Relaxed structures from a DFT study of an adlayer of CH3O on Si-terminated tetragonal WSi2(112)

They can include metastable forms and reference structures, such as a clean host or a free molecule. Learned potentials proposed many of the starting structures, and made any amorphous part.

A slab (C14H42O14Si60W24), relaxed in rev-vdW-DF2 with the first 48 atoms held:
154
Lattice="12.8777 0 0 -3.2607 9.6582 0 0 0 25" pbc="T T F"
Si 3.079 3.092 6
Si 9.518 3.092 6
Si -0.154 6.311 6
Si 6.285 6.311 6
Si 3.051 9.531 6
Si 9.49 9.531 6
Si 5.51 2.3 6.67
Si 11.949 2.3 6.67
Si 2.276 5.519 6.67
Si 8.715 5.519 6.67
Si -0.957 8.739 6.67
Si 5.482 8.739 6.67
W 1.479 1.485 7.322
W 7.918 1.485 7.322
W 4.685 4.705 7.322
W 11.124 4.705 7.322
W 1.451 7.924 7.322
W 7.89 7.924 7.322
Si 3.887 0.671 7.973
Si 10.326 0.671 7.973
Si 0.654 3.89 7.973
Si 7.093 3.89 7.973
Si 3.86 7.109 7.973
Si 10.299 7.109 7.973
Si 3.085 3.098 8.643
Si 9.524 3.098 8.643
Si -0.148 6.317 8.643
Si 6.29 6.317 8.643
Si 3.057 9.537 8.643
Si 9.496 9.537 8.643
W 5.493 2.283 9.294
W 11.932 2.283 9.294
W 2.26 5.503 9.294
W 8.699 5.503 9.294
W -0.973 8.722 9.294
W 5.465 8.722 9.294
Si 1.462 1.468 9.946
Si 7.901 1.468 9.946
Si 4.668 4.688 9.946
Si 11.107 4.688 9.946
Si 1.435 7.907 9.946
Si 7.874 7.907 9.946
Si 3.893 0.676 10.616
Si 10.332 0.676 10.616
Si 0.66 3.896 10.616
Si 7.099 3.896 10.616
Si 3.866 7.115 10.616
Si 10.304 7.115 10.616
W 9.48 9.524 11.224
W 3.064 3.112 11.279
W 9.53 3.108 11.278
W -0.156 6.282 11.256
W 6.268 6.299 11.298
W 3.054 9.508 11.281
Si 5.524 2.292 11.866
Si 11.955 2.289 11.866
Si 8.712 5.545 11.931
Si -0.955 8.747 11.933
Si 2.269 5.531 11.989
Si 5.483 8.741 11.986
Si 11.185 4.665 12.587
Si 1.469 1.448 12.702
Si 7.914 1.483 12.651
Si 4.695 4.759 12.712
Si 1.498 7.928 12.776
Si 7.88 7.967 12.796
W 7.114 3.864 13.116
W 3.908 0.673 13.162
W 10.336 0.767 13.188
W 0.655 3.841 13.156
W 10.341 7.17 13.208
W 3.917 7.175 13.383
Si 3.482 2.988 13.744
Si 9.483 9.56 13.734
Si 9.482 3.104 13.831
Si -0.188 6.748 13.783
Si 3.02 9.571 13.83
Si 6.286 6.664 13.863
Si 5.822 2.192 14.521
Si 12.133 2.171 14.472
Si 9.69 5.336 14.646
O 0.353 5.344 14.668
O 7.001 5.333 14.739
O 2.216 3.518 14.795
O -0.382 9.476 15.147
O 9.297 0.045 15.196
Si -1.721 8.36 15.334
Si 4.876 8.401 15.421
Si 3.075 6.184 15.485
H 1.645 1.765 15.791
H -1.113 4.375 15.752
H 8.381 1.788 15.868
C -0.214 4.972 15.93
C 2.19 2.693 15.992
O 11.926 2.162 16.142
C 6.878 4.942 16.117
H 8.007 9.273 16.14
H 4.311 0.831 16.234
C 9.173 1.09 16.183
H 10.131 1.604 16.243
O 5.505 2.385 16.177
H 7.463 4.024 16.212
O -2.798 9.389 16.199
H 3.223 2.477 16.283
H 5.827 4.761 16.333
O 9.618 5.442 16.318
C 0.445 9.592 16.333
O 3.833 5.014 16.385
H 1.098 8.716 16.395
H 0.52 4.362 16.451
H -0.462 5.87 16.489
O 1.949 6.812 16.531
H 8.822 7.732 16.478
O 3.763 9.175 16.47
O 5.667 7.41 16.565
O -1.22 7.501 16.706
C 8.859 8.818 16.662
H 1.718 3.254 16.802
H 7.305 5.718 16.75
H 9.701 3.447 16.939
H 3.073 0.023 17.232
H 8.921 0.678 17.168
H 7.103 1.733 17.347
C 9.722 4.471 17.338
C 6.149 2.258 17.422
C -0.561 2.14 17.483
H 0.313 1.489 17.639
H 8.766 9.001 17.744
C 3.835 4.713 17.769
H 7.281 7.234 17.842
C 6.277 7.683 17.813
C 3.59 8.945 17.846
H -0.33 3.156 17.853
H 6.332 3.251 17.869
H 4.358 3.761 17.905
H 10.669 4.614 17.887
C 1.539 6.675 17.883
H 0.944 5.762 18.036
C -1.712 7.588 18.024
H 6.39 8.757 18.022
H 5.493 1.696 18.11
H 11.479 1.752 18.094
H 8.888 4.595 18.052
H 10.167 7.135 18.114
H 0.906 7.538 18.125
H 3.819 7.909 18.123
H 2.544 9.152 18.115
H 2.823 4.594 18.177
H 4.364 5.492 18.344
H -1.766 8.632 18.382
H 4.233 9.606 18.463
H 2.384 6.661 18.581
H 5.695 7.235 18.637
H -1.033 7.03 18.69

A slab (C14H42O14Si60W24), relaxed in rev-vdW-DF2 with the first 48 atoms held:
154
Lattice="12.8777 0 0 -3.2607 9.6582 0 0 0 25" pbc="T T F"
Si 3.079 3.092 6
Si 9.518 3.092 6
Si -0.154 6.311 6
Si 6.285 6.311 6
Si 3.051 9.531 6
Si 9.49 9.531 6
Si 5.51 2.3 6.67
Si 11.949 2.3 6.67
Si 2.276 5.519 6.67
Si 8.715 5.519 6.67
Si -0.957 8.739 6.67
Si 5.482 8.739 6.67
W 1.479 1.485 7.322
W 7.918 1.485 7.322
W 4.685 4.705 7.322
W 11.124 4.705 7.322
W 1.451 7.924 7.322
W 7.89 7.924 7.322
Si 3.887 0.671 7.973
Si 10.326 0.671 7.973
Si 0.654 3.89 7.973
Si 7.093 3.89 7.973
Si 3.86 7.109 7.973
Si 10.299 7.109 7.973
Si 3.085 3.098 8.643
Si 9.524 3.098 8.643
Si -0.148 6.317 8.643
Si 6.29 6.317 8.643
Si 3.057 9.537 8.643
Si 9.496 9.537 8.643
W 5.493 2.283 9.294
W 11.932 2.283 9.294
W 2.26 5.503 9.294
W 8.699 5.503 9.294
W -0.973 8.722 9.294
W 5.465 8.722 9.294
Si 1.462 1.468 9.946
Si 7.901 1.468 9.946
Si 4.668 4.688 9.946
Si 11.107 4.688 9.946
Si 1.435 7.907 9.946
Si 7.874 7.907 9.946
Si 3.893 0.676 10.616
Si 10.332 0.676 10.616
Si 0.66 3.896 10.616
Si 7.099 3.896 10.616
Si 3.866 7.115 10.616
Si 10.304 7.115 10.616
W 9.479 9.526 11.223
W 3.064 3.114 11.281
W 9.531 3.106 11.276
W -0.156 6.284 11.253
W 6.268 6.299 11.292
W 3.055 9.507 11.279
Si 5.523 2.29 11.865
Si 11.955 2.29 11.867
Si 8.711 5.545 11.926
Si -0.956 8.749 11.933
Si 2.266 5.533 11.992
Si 5.481 8.74 11.986
Si 11.177 4.669 12.589
Si 1.463 1.448 12.721
Si 7.915 1.484 12.652
Si 4.707 4.753 12.717
Si 1.498 7.925 12.783
Si 7.884 7.973 12.787
W 7.119 3.863 13.109
W 3.906 0.675 13.165
W 10.334 0.766 13.189
W 0.65 3.846 13.16
W 10.338 7.172 13.202
W 3.92 7.165 13.388
Si 3.463 2.985 13.745
Si 9.475 9.562 13.746
Si 9.493 3.112 13.829
Si -0.193 6.751 13.783
Si 3.017 9.568 13.825
Si 6.295 6.678 13.856
Si 5.811 2.191 14.514
Si 12.122 2.176 14.476
Si 9.604 5.362 14.639
O 0.311 5.336 14.674
O 7.09 5.367 14.728
O 2.24 3.574 14.82
O 9.255 0.054 15.215
O -0.401 9.473 15.164
Si -1.739 8.354 15.324
Si 4.839 8.406 15.434
Si 3.106 6.146 15.492
H -1.251 4.375 15.621
H 8.334 1.808 15.863
H 1.638 1.858 15.857
C -0.361 4.959 15.879
C 2.203 2.78 16.041
H 7.941 9.072 16.039
O 11.884 2.145 16.146
H 5.782 4.64 16.128
C 6.836 4.898 16.063
O -2.884 9.397 16.097
H 4.375 0.727 16.223
C 9.117 1.106 16.194
O 5.459 2.347 16.163
H 7.459 4.008 16.192
H 10.079 1.614 16.269
H 3.233 2.549 16.338
O 9.518 5.473 16.311
H -0.651 5.849 16.431
C 0.399 9.581 16.371
H 0.316 4.33 16.451
O 3.862 5.02 16.464
O 1.958 6.757 16.536
H 0.929 8.638 16.54
O 3.705 9.168 16.467
O 5.632 7.423 16.586
H 8.897 7.68 16.615
C 8.819 8.779 16.63
H 1.741 3.378 16.831
H 7.129 5.668 16.779
O -1.313 7.541 16.753
H 9.701 3.49 16.954
H 3.017 0.168 17.233
H 8.839 0.701 17.175
C 9.683 4.521 17.34
H 7.01 1.726 17.408
C 6.057 2.26 17.432
C -0.573 2.127 17.477
H 0.31 1.482 17.617
H 8.685 9.112 17.671
H -0.34 3.143 17.847
C 4.15 5.027 17.848
C 1.484 6.316 17.801
H 0.413 6.518 17.85
C 6.241 7.731 17.828
C 3.479 8.908 17.831
H 6.228 3.263 17.854
H 10.633 4.71 17.87
H 7.222 7.233 17.888
H 5.238 4.988 17.997
H 1.646 5.24 17.965
H 6.407 8.807 17.978
H 5.371 1.725 18.113
H 11.482 1.734 18.105
H 8.857 4.616 18.067
C -1.68 7.85 18.081
H 3.699 7.866 18.093
H 2.421 9.104 18.063
H -2.041 8.885 18.189
H 3.7 4.139 18.324
H 3.789 5.926 18.362
H 10.404 7.165 18.428
H 4.097 9.557 18.484
H 1.975 6.87 18.617
H 5.629 7.359 18.667
H -0.804 7.733 18.742

A slab (C14H42O14Si60W24), relaxed in rev-vdW-DF2 with the first 48 atoms held:
154
Lattice="12.8777 0 0 -3.2607 9.6582 0 0 0 25" pbc="T T F"
Si 3.079 3.092 6
Si 9.518 3.092 6
Si -0.154 6.311 6
Si 6.285 6.311 6
Si 3.051 9.531 6
Si 9.49 9.531 6
Si 5.51 2.3 6.67
Si 11.949 2.3 6.67
Si 2.276 5.519 6.67
Si 8.715 5.519 6.67
Si -0.957 8.739 6.67
Si 5.482 8.739 6.67
W 1.479 1.485 7.322
W 7.918 1.485 7.322
W 4.685 4.705 7.322
W 11.124 4.705 7.322
W 1.451 7.924 7.322
W 7.89 7.924 7.322
Si 3.887 0.671 7.973
Si 10.326 0.671 7.973
Si 0.654 3.89 7.973
Si 7.093 3.89 7.973
Si 3.86 7.109 7.973
Si 10.299 7.109 7.973
Si 3.085 3.098 8.643
Si 9.524 3.098 8.643
Si -0.148 6.317 8.643
Si 6.29 6.317 8.643
Si 3.057 9.537 8.643
Si 9.496 9.537 8.643
W 5.493 2.283 9.294
W 11.932 2.283 9.294
W 2.26 5.503 9.294
W 8.699 5.503 9.294
W -0.973 8.722 9.294
W 5.465 8.722 9.294
Si 1.462 1.468 9.946
Si 7.901 1.468 9.946
Si 4.668 4.688 9.946
Si 11.107 4.688 9.946
Si 1.435 7.907 9.946
Si 7.874 7.907 9.946
Si 3.893 0.676 10.616
Si 10.332 0.676 10.616
Si 0.66 3.896 10.616
Si 7.099 3.896 10.616
Si 3.866 7.115 10.616
Si 10.304 7.115 10.616
W 3.053 3.089 11.248
W 9.528 3.092 11.242
W 9.479 9.515 11.23
W -0.178 6.298 11.281
W 6.282 6.337 11.304
W 3.068 9.516 11.298
Si 5.486 2.282 11.885
Si 11.946 2.316 11.871
Si 2.26 5.503 11.973
Si 5.483 8.732 11.994
Si -0.983 8.768 11.999
Si 8.71 5.5 12.112
Si 7.954 1.482 12.586
Si 7.919 7.986 12.594
Si 1.462 1.484 12.747
Si 4.58 4.651 12.69
Si 1.432 7.891 12.727
Si 11.066 4.73 12.761
W 10.369 0.728 13.138
W 7.055 3.842 13.079
W 3.926 0.736 13.172
W 0.617 3.877 13.156
W 3.947 7.142 13.299
W 10.312 7.243 13.372
Si 12.73 0 13.757
Si 9.338 3.074 13.819
Si -0.225 6.625 13.816
Si 2.895 9.511 13.833
Si 2.943 3.117 13.854
Si 6.267 6.045 13.854
Si 11.782 2.441 14.497
Si 5.242 2.822 14.49
O 0.529 5.364 14.798
O 6.476 9.306 15.029
Si 4.996 8.423 15.083
O -0.033 9.481 15.083
O 7.254 0.194 15.373
Si 2.995 6.272 15.387
O 7.294 6.429 15.428
Si -1.49 8.556 15.363
Si 9.145 6.469 15.507
H 7.304 2.238 15.694
H -1.193 4.871 15.877
H 8.823 1.41 16.013
H 2.423 1.572 16.01
C -0.113 4.973 16.037
H 8.323 9.465 15.965
C 7.737 1.333 16.123
O 11.31 2.379 16.14
O 9.481 4.924 16.073
C 4.079 0.021 16.24
O 0.929 0.119 16.237
O 5.111 2.779 16.177
H 7.167 4.514 16.214
H 1.67 9.001 16.158
C 7.274 9.311 16.223
H 4.403 1.058 16.256
H 0.818 2.174 16.303
H 0.325 4.012 16.308
O 3.509 4.994 16.305
H 5.642 5.451 16.26
C 6.726 5.497 16.397
O 2.022 7.075 16.466
C 1.506 1.367 16.571
O 4.977 7.772 16.646
O -0.951 7.608 16.651
H 7.15 8.348 16.7
H 0.081 5.745 16.782
H 10.205 0.456 16.889
O 9.225 7.341 16.938
H 7.451 1.193 17.172
H 2.986 3.222 17.18
H 0.272 9.463 17.162
H 9.258 3.424 17.439
C 2.871 4.295 17.366
H 1.808 4.535 17.448
C 9.494 4.499 17.417
H 6.946 5.857 17.407
C 11.691 2.204 17.481
C 5.597 3.005 17.468
H 6.694 3.024 17.531
H 12.216 1.25 17.639
H 1.721 1.412 17.658
H -0.543 3.024 17.852
H 5.234 3.964 17.864
H 10.493 4.644 17.866
C 2.056 7.07 17.877
C 4.881 8.382 17.923
H 8.761 5.022 18.049
C -1.162 7.825 18.026
H 3.928 8.918 18.043
H 5.232 2.197 18.134
H 10.782 2.196 18.107
H 5.703 9.088 18.117
C 8.686 7.57 18.209
H 1.934 8.105 18.235
H -1.918 8.601 18.208
H 3.35 4.538 18.328
H 1.23 6.47 18.29
H 3.002 6.675 18.27
H 7.616 7.315 18.292
H -1.493 6.884 18.499
H -0.229 8.14 18.524
H 8.782 8.644 18.457
H 4.93 7.586 18.684
H 9.227 6.997 18.982

A slab (C14H42O14Si60W24), relaxed in rev-vdW-DF2 with the first 48 atoms held:
154
Lattice="12.8777 0 0 -3.2607 9.6582 0 0 0 25" pbc="T T F"
Si 3.079 3.092 6
Si 9.518 3.092 6
Si -0.154 6.311 6
Si 6.285 6.311 6
Si 3.051 9.531 6
Si 9.49 9.531 6
Si 5.51 2.3 6.67
Si 11.949 2.3 6.67
Si 2.276 5.519 6.67
Si 8.715 5.519 6.67
Si -0.957 8.739 6.67
Si 5.482 8.739 6.67
W 1.479 1.485 7.322
W 7.918 1.485 7.322
W 4.685 4.705 7.322
W 11.124 4.705 7.322
W 1.451 7.924 7.322
W 7.89 7.924 7.322
Si 3.887 0.671 7.973
Si 10.326 0.671 7.973
Si 0.654 3.89 7.973
Si 7.093 3.89 7.973
Si 3.86 7.109 7.973
Si 10.299 7.109 7.973
Si 3.085 3.098 8.643
Si 9.524 3.098 8.643
Si -0.148 6.317 8.643
Si 6.29 6.317 8.643
Si 3.057 9.537 8.643
Si 9.496 9.537 8.643
W 5.493 2.283 9.294
W 11.932 2.283 9.294
W 2.26 5.503 9.294
W 8.699 5.503 9.294
W -0.973 8.722 9.294
W 5.465 8.722 9.294
Si 1.462 1.468 9.946
Si 7.901 1.468 9.946
Si 4.668 4.688 9.946
Si 11.107 4.688 9.946
Si 1.435 7.907 9.946
Si 7.874 7.907 9.946
Si 3.893 0.676 10.616
Si 10.332 0.676 10.616
Si 0.66 3.896 10.616
Si 7.099 3.896 10.616
Si 3.866 7.115 10.616
Si 10.304 7.115 10.616
W 9.525 3.091 11.242
W 3.066 3.117 11.281
W -0.158 6.283 11.265
W 6.254 6.298 11.267
W 3.051 9.506 11.268
W 9.493 9.534 11.299
Si 5.532 2.318 11.857
Si 11.942 2.316 11.875
Si 8.728 5.512 11.925
Si -0.969 8.749 11.933
Si 2.275 5.526 12.002
Si 5.478 8.744 11.979
Si 1.476 1.508 12.641
Si 7.928 1.48 12.659
Si 11.065 4.678 12.77
Si 4.715 4.789 12.78
Si 1.475 7.944 12.768
Si 7.92 7.986 12.76
W 3.922 0.708 13.132
W 7.125 3.886 13.099
W 10.343 0.739 13.175
W 0.62 3.884 13.178
W 10.312 7.113 13.192
W 3.908 7.19 13.417
Si 3.488 3.011 13.763
Si 9.411 3.086 13.831
Si -0.215 6.707 13.76
Si 6.295 6.71 13.769
Si 3.049 9.588 13.789
Si 12.716 0.05 13.867
Si 5.851 2.192 14.494
Si 11.723 2.593 14.48
O 2.143 3.545 14.72
O 0.41 5.48 14.831
O 7.253 5.476 14.764
Si -1.652 8.59 14.941
O -0.232 9.596 14.996
O 6.248 9.507 15.137
Si 9.092 6.295 15.198
Si 4.923 8.409 15.445
Si 2.901 6.382 15.547
H 1.424 1.811 15.607
H 5.595 4.825 15.817
C 1.874 2.774 15.893
C 6.672 4.923 15.978
H -1.252 4.995 16.002
H 1.603 9.456 15.956
H 11.292 0.205 16.11
H 7.151 3.956 16.124
O 9.584 4.998 16.11
C -0.276 5.465 16.112
C 3.827 0.051 16.184
O 5.934 2.071 16.169
O 11.631 2.751 16.157
C 10.216 0.27 16.313
O 8.448 7.348 16.332
H 2.813 2.611 16.432
H 3.771 1.083 16.534
H 9.936 1.303 16.536
H 1.189 3.343 16.519
H -0.392 6.495 16.466
O 1.858 7.23 16.517
O 3.913 9.278 16.499
O 3.433 5.193 16.623
O 5.641 7.405 16.615
O -1.788 8.272 16.592
H 0.347 4.916 16.825
H 6.857 5.614 16.796
H 0.176 9.033 16.938
H 4.725 3.518 17.024
H 9.281 3.214 17.067
H 6.724 9.268 17.154
H 7.871 1.41 17.304
C 5.4 2.702 17.297
C 9.37 4.287 17.306
H 1.753 0.5 17.477
H 0.069 1.871 17.508
C 12.028 2.468 17.459
H -3.176 9.525 17.481
C 7.514 0.419 17.618
C -2.118 9.245 17.565
C 8.564 7.215 17.733
H 8.466 4.595 17.849
H 4.851 1.973 17.926
H 6.211 3.116 17.928
C 2.941 4.839 17.912
C 1.759 7.588 17.878
H 11.237 1.916 18.005
H -0.672 3.409 18.015
H 10.236 4.425 17.976
H 1.88 5.089 18.041
H 9.584 6.926 18.033
C 5.332 7.204 17.966
H 1.923 8.669 17.988
H 3.049 3.756 18.061
H 7.86 6.477 18.146
H 6.611 0.563 18.231
H 5.455 6.133 18.211
H 0.746 7.34 18.245
H 4.302 7.497 18.21
H 8.324 8.182 18.2
H 5.02 9.615 18.259
H 2.487 7.083 18.522
H 6.008 7.776 18.629
H -1.943 8.815 18.566
H 3.522 5.34 18.702

A slab (C16H48O16Si60W24), relaxed in rev-vdW-DF2 with the first 48 atoms held:
164
Lattice="12.8777 0 0 -3.2607 9.6582 0 0 0 25" pbc="T T F"
Si 3.079 3.092 6
Si 9.518 3.092 6
Si -0.154 6.311 6
Si 6.285 6.311 6
Si 3.051 9.531 6
Si 9.49 9.531 6
Si 5.51 2.3 6.67
Si 11.949 2.3 6.67
Si 2.276 5.519 6.67
Si 8.715 5.519 6.67
Si -0.957 8.739 6.67
Si 5.482 8.739 6.67
W 1.479 1.485 7.322
W 7.918 1.485 7.322
W 4.685 4.705 7.322
W 11.124 4.705 7.322
W 1.451 7.924 7.322
W 7.89 7.924 7.322
Si 3.887 0.671 7.973
Si 10.326 0.671 7.973
Si 0.654 3.89 7.973
Si 7.093 3.89 7.973
Si 3.86 7.109 7.973
Si 10.299 7.109 7.973
Si 3.085 3.098 8.643
Si 9.524 3.098 8.643
Si -0.148 6.317 8.643
Si 6.29 6.317 8.643
Si 3.057 9.537 8.643
Si 9.496 9.537 8.643
W 5.493 2.283 9.294
W 11.932 2.283 9.294
W 2.26 5.503 9.294
W 8.699 5.503 9.294
W -0.973 8.722 9.294
W 5.465 8.722 9.294
Si 1.462 1.468 9.946
Si 7.901 1.468 9.946
Si 4.668 4.688 9.946
Si 11.107 4.688 9.946
Si 1.435 7.907 9.946
Si 7.874 7.907 9.946
Si 3.893 0.676 10.616
Si 10.332 0.676 10.616
Si 0.66 3.896 10.616
Si 7.099 3.896 10.616
Si 3.866 7.115 10.616
Si 10.304 7.115 10.616
W 3.085 3.088 11.215
W 3.048 9.515 11.239
W 9.471 9.537 11.229
W 9.51 3.092 11.259
W -0.145 6.299 11.264
W 6.274 6.299 11.273
Si 5.524 2.28 11.939
Si 11.906 2.282 11.934
Si -0.994 8.788 11.934
Si 2.266 5.492 12.004
Si 8.625 5.491 12.022
Si 5.549 8.666 12.033
Si 1.459 1.464 12.6
Si 7.98 1.562 12.622
Si 4.696 4.721 12.597
Si 11.13 4.688 12.632
Si 7.946 7.994 12.61
Si 1.496 7.986 12.676
W 3.872 0.75 13.123
W 0.654 3.844 13.127
W 10.327 7.157 13.109
W 10.384 0.747 13.228
W 7.03 3.884 13.296
W 3.891 7.105 13.377
Si 2.967 3.193 13.72
Si -0.135 6.64 13.688
Si 3.531 9.558 13.674
Si 9.228 9.232 14.328
Si 9.367 5.352 14.531
Si -0.361 2.001 14.55
Si 5.046 2.794 14.607
O 5.501 0.555 14.681
Si 5.814 5.591 14.739
Si 9.808 2.976 14.81
O 0.583 5.426 14.819
O 2.802 0.054 14.942
Si -1.309 8.22 14.91
O 6.161 9.527 15.031
O 8.056 2.815 15.054
Si 5.174 8.136 15.196
Si 2.541 6.194 15.307
H 1.432 8.486 15.421
H 2.401 1.941 15.615
O 6.527 7.059 15.601
H -1.314 5.592 15.671
C 1.93 9.368 15.806
C -0.343 5.173 15.934
C 2.325 0.921 15.976
H -0.436 4.099 16.05
O 2.963 4.746 15.958
O 8.897 8.868 15.976
O 9.424 5.874 16.128
H 1.283 0.696 16.167
H 10.66 1.014 16.194
O 4.632 2.42 16.222
H 1.448 3.441 16.218
O 5.479 4.901 16.25
C 9.773 0.402 16.303
O -0.353 1.966 16.283
H 6.538 3.288 16.312
H 2.859 9.1 16.3
C 7.586 3.068 16.371
H 4.529 0.241 16.475
O 10.19 3.191 16.497
O -1.418 7.854 16.522
H 8.925 0.983 16.674
O 1.846 6.894 16.682
H 8.072 3.944 16.812
C 2.189 3.971 16.821
H 0.045 5.677 16.82
H 8.086 7.4 16.841
O 4.542 8.298 16.753
H 2.917 0.806 16.891
C 7.131 6.922 16.914
H 7.754 2.187 17.004
H 6.739 9.257 17.001
H 7.262 5.863 17.118
H 2.837 3.237 17.312
C 9.196 9.132 17.313
H 0.498 0.033 17.47
H 5.873 1.362 17.534
C 5.105 2.149 17.513
C 5.02 5.257 17.524
C 9.772 5.654 17.459
C 0.057 2.327 17.575
H 1.672 4.555 17.591
H 10.76 5.189 17.557
H 4.678 6.296 17.555
H 0.294 8.452 17.552
H 6.482 7.371 17.67
C -0.732 8.109 17.719
H 11.644 0.037 17.802
H 1.117 2.087 17.76
C 10.1 2.774 17.832
H -0.093 3.397 17.783
H 4.198 4.605 17.833
H 9.309 8.197 17.877
H 10.414 1.732 17.99
H 5.531 3.029 18.013
H 9.042 5.02 17.993
H 9.808 6.616 17.987
H 4.253 1.8 18.131
C 2.043 6.783 18.071
C 4.548 8.767 18.081
H 9.079 2.869 18.243
H -0.52 1.773 18.325
H 5.833 5.136 18.267
H 2.955 6.239 18.336
H -0.7 7.178 18.309
H -1.265 8.863 18.325
H 5.447 9.342 18.347
H 3.671 9.416 18.253
H 10.75 3.4 18.462
H 1.193 6.26 18.547
H 2.095 7.79 18.517
H 4.476 7.915 18.778

A slab (C16H48O16Si60W24), relaxed in rev-vdW-DF2 with the first 48 atoms held:
164
Lattice="12.8777 0 0 -3.2607 9.6582 0 0 0 25" pbc="T T F"
Si 3.079 3.092 6
Si 9.518 3.092 6
Si -0.154 6.311 6
Si 6.285 6.311 6
Si 3.051 9.531 6
Si 9.49 9.531 6
Si 5.51 2.3 6.67
Si 11.949 2.3 6.67
Si 2.276 5.519 6.67
Si 8.715 5.519 6.67
Si -0.957 8.739 6.67
Si 5.482 8.739 6.67
W 1.479 1.485 7.322
W 7.918 1.485 7.322
W 4.685 4.705 7.322
W 11.124 4.705 7.322
W 1.451 7.924 7.322
W 7.89 7.924 7.322
Si 3.887 0.671 7.973
Si 10.326 0.671 7.973
Si 0.654 3.89 7.973
Si 7.093 3.89 7.973
Si 3.86 7.109 7.973
Si 10.299 7.109 7.973
Si 3.085 3.098 8.643
Si 9.524 3.098 8.643
Si -0.148 6.317 8.643
Si 6.29 6.317 8.643
Si 3.057 9.537 8.643
Si 9.496 9.537 8.643
W 5.493 2.283 9.294
W 11.932 2.283 9.294
W 2.26 5.503 9.294
W 8.699 5.503 9.294
W -0.973 8.722 9.294
W 5.465 8.722 9.294
Si 1.462 1.468 9.946
Si 7.901 1.468 9.946
Si 4.668 4.688 9.946
Si 11.107 4.688 9.946
Si 1.435 7.907 9.946
Si 7.874 7.907 9.946
Si 3.893 0.676 10.616
Si 10.332 0.676 10.616
Si 0.66 3.896 10.616
Si 7.099 3.896 10.616
Si 3.866 7.115 10.616
Si 10.304 7.115 10.616
W 9.478 9.529 11.226
W 3.072 3.101 11.262
W 9.493 3.097 11.264
W -0.157 6.305 11.269
W 6.317 6.287 11.328
W 3.027 9.507 11.254
Si 11.903 2.315 11.909
Si -0.958 8.77 11.95
Si 5.486 2.253 12.047
Si 2.272 5.528 11.958
Si 5.534 8.756 11.975
Si 8.672 5.42 12.122
Si 1.465 1.508 12.616
Si 7.95 1.507 12.639
Si 4.675 4.596 12.636
Si 11.157 4.688 12.558
Si 7.936 7.964 12.587
Si 1.513 7.922 12.674
W 0.651 3.88 13.079
W 3.799 0.729 13.195
W 10.395 0.75 13.173
W 4.006 7.135 13.215
W 10.361 7.195 13.242
W 7.003 3.833 13.399
Si 3.419 9.533 13.709
Si 9.468 9.524 13.727
Si -0.163 6.737 13.758
Si 3 3.162 13.877
Si 6.227 6.056 13.873
Si -0.333 2.078 14.56
O 0.45 5.379 14.627
O 5.318 0.337 14.702
Si 9.881 2.9 14.717
Si 9.744 5.303 14.667
Si 3.263 5.532 14.939
O 6.387 9.424 15.033
O 2.615 0.039 15.059
O 8.171 2.851 15.119
Si 5.229 8.149 15.118
O 6.504 6.911 15.423
Si -1.638 8.291 15.396
H 1.457 8.176 15.529
H 6.974 1.231 15.626
Si 5.775 3.712 15.842
H 8.493 7.339 15.847
C 1.901 9.123 15.842
H -0.861 4.412 15.884
C 0.139 4.855 15.915
H 8.258 9.172 15.876
H 1.903 1.74 15.995
C 7.836 1.769 16.008
C 2.682 0.991 16.133
H 8.68 1.104 16.093
H 3.664 1.455 16.103
H 0.888 4.081 16.086
O -0.047 1.852 16.213
O 2.371 6.258 16.179
C 7.278 9.54 16.166
O 4.261 4.604 16.276
O 9.994 5.224 16.319
H 7.87 5.716 16.313
C 7.659 6.779 16.268
H 2.891 8.937 16.257
H 10.628 0.934 16.43
O 10.373 2.708 16.356
O -0.593 7.492 16.471
O -2.792 8.806 16.518
O 5.317 2.28 16.633
H 1.287 9.619 16.584
H 0.189 5.633 16.673
O 4.674 8.234 16.691
H 7.61 2.187 16.986
H 6.898 8.97 17.009
H 2.533 0.493 17.105
H 3.418 2.887 17.13
H 2.39 4.322 17.149
O 6.714 4.337 17.125
C 3.406 3.959 17.275
H 7.402 7.141 17.268
H 10.015 6.948 17.434
C -0.059 2.467 17.47
H -0.46 3.486 17.478
C 2.592 6.557 17.532
C 9.805 2.934 17.623
H 8.867 3.503 17.58
C 10.054 5.87 17.551
H 2.359 7.614 17.706
H 3.63 6.383 17.844
C -0.329 7.718 17.838
C -3.07 9.181 17.842
H 12.097 0.03 17.865
H 0.973 2.495 17.875
H 8.431 0.146 17.987
H 5.928 0.831 17.964
C 5.547 1.864 17.959
H 5.612 5.88 18.001
H 0.458 8.476 17.985
C 4.906 8.736 17.987
H 9.608 1.959 18.117
H -1.883 5.602 18.062
H 12.201 1.893 18.176
H 9.221 5.539 18.198
H 1.926 5.96 18.184
H 0.941 0.209 18.262
H 10.512 3.479 18.265
H 3.772 4.211 18.276
C 6.273 5.039 18.267
H 0.025 6.779 18.294
H -1.21 8.032 18.405
H 4.603 1.877 18.54
H 6.281 2.494 18.483
H 5.709 8.177 18.503
H 9.724 8.309 18.516
H 3.985 8.614 18.581
H 7.154 5.441 18.796
H 5.733 4.39 18.98
